Relaxed structures: KAlF4

Films of KAlF4 with (100) faces were cut to different thicknesses. Each has the bulk's composition, and bare surfaces. Indices refer to the conventional cell of the ordered crystal (I-4m2). The in-plane lattice was held at the bulk's, and all atoms relaxed.

KAlF4 (I-4m2), relaxed in PBE (GPAW) (doubtful):
{"group": "I-4m2", "cell": {"a": 7.321, "c": 3.727}, "sites": [["Al", "2b", 0, 0, 0.5], ["F", "8i", 0, 0.2027, 0.2687], ["K", "2d", 0, 0.5, 0.75]]}

The (100) surface of KAlF4 (I-4m2), 7.3 Å film, relaxed in PBE (GPAW) (doubtful):
12
Lattice="7.3205 0 0 0 3.7271 0 0 0 19.6021" pbc="T T F"
F 3.66 1 6.456
F 2.107 2.89 7.848
F 5.214 2.89 7.848
Al 3.66 3.652 7.759
K 0 0.924 8.259
F 3.66 0.759 9.295
F 0 2.623 10.308
K 3.66 2.787 11.343
F 1.554 1.026 11.755
F 5.767 1.026 11.755
Al 0 1.788 11.843
F 0 2.863 13.147

The (100) surface of KAlF4 (I-4m2), 11.0 Å film, relaxed in PBE (GPAW) (doubtful):
18
Lattice="7.3205 0 0 0 3.7271 0 0 0 23.2595" pbc="T T F"
F 3.66 0.919 6.482
F 2.081 2.801 7.764
F 5.24 2.801 7.764
Al 3.66 3.521 7.75
K 0 0.986 8.055
F 3.66 0.573 9.305
F 0 2.898 10.145
F 1.484 1.178 11.63
F 5.836 1.178 11.63
Al 0 2.039 11.63
K 3.66 2.947 11.63
F 0 2.898 13.115
F 3.66 0.573 13.955
K 0 0.986 15.205
F 2.081 2.801 15.496
F 5.24 2.801 15.496
Al 3.66 3.521 15.509
F 3.66 0.919 16.778

The (100) surface of KAlF4 (I-4m2), 14.6 Å film, relaxed in PBE (GPAW) (doubtful):
24
Lattice="7.3205 0 0 0 3.7271 0 0 0 26.9169" pbc="T T F"
F 3.66 0.972 6.506
F 2.093 2.858 7.835
F 5.227 2.858 7.835
Al 3.66 3.602 7.795
K 0 0.974 8.135
F 3.66 0.677 9.341
F 0 2.772 10.194
K 3.66 2.788 11.522
F 1.481 1.036 11.637
F 5.84 1.036 11.637
Al 0 1.902 11.679
F 0 2.752 13.165
F 3.66 0.888 13.752
Al 3.66 0.038 15.237
F 2.18 2.899 15.28
F 5.141 2.899 15.28
K 0 0.924 15.395
F 3.66 0.909 16.723
F 0 2.54 17.576
K 3.66 2.838 18.782
F 1.567 0.995 19.082
F 5.754 0.995 19.082
Al 0 1.738 19.121
F 0 2.836 20.411

The (100) surface of KAlF4 (I-4m2), 18.3 Å film, relaxed in PBE (GPAW) (doubtful):
30
Lattice="7.3205 0 0 0 3.7271 0 0 0 30.5743" pbc="T T F"
F 3.66 0.931 6.515
F 2.091 2.819 7.835
F 5.23 2.819 7.835
Al 3.66 3.556 7.802
K 0 0.978 8.123
F 3.66 0.628 9.349
F 0 2.849 10.177
F 1.479 1.125 11.649
F 5.842 1.125 11.649
K 3.66 2.825 11.567
Al 0 1.993 11.668
F 0 2.859 13.144
F 3.66 0.748 13.804
K 0 0.94 15.287
F 2.174 2.753 15.287
F 5.147 2.753 15.287
Al 3.66 3.611 15.287
F 3.66 0.748 16.771
F 0 2.859 17.43
F 1.479 1.125 18.925
F 5.842 1.125 18.925
Al 0 1.993 18.907
K 3.66 2.825 19.008
F 0 2.849 20.397
F 3.66 0.628 21.225
K 0 0.978 22.451
F 2.091 2.819 22.739
F 5.23 2.819 22.739
Al 3.66 3.556 22.772
F 3.66 0.931 24.059
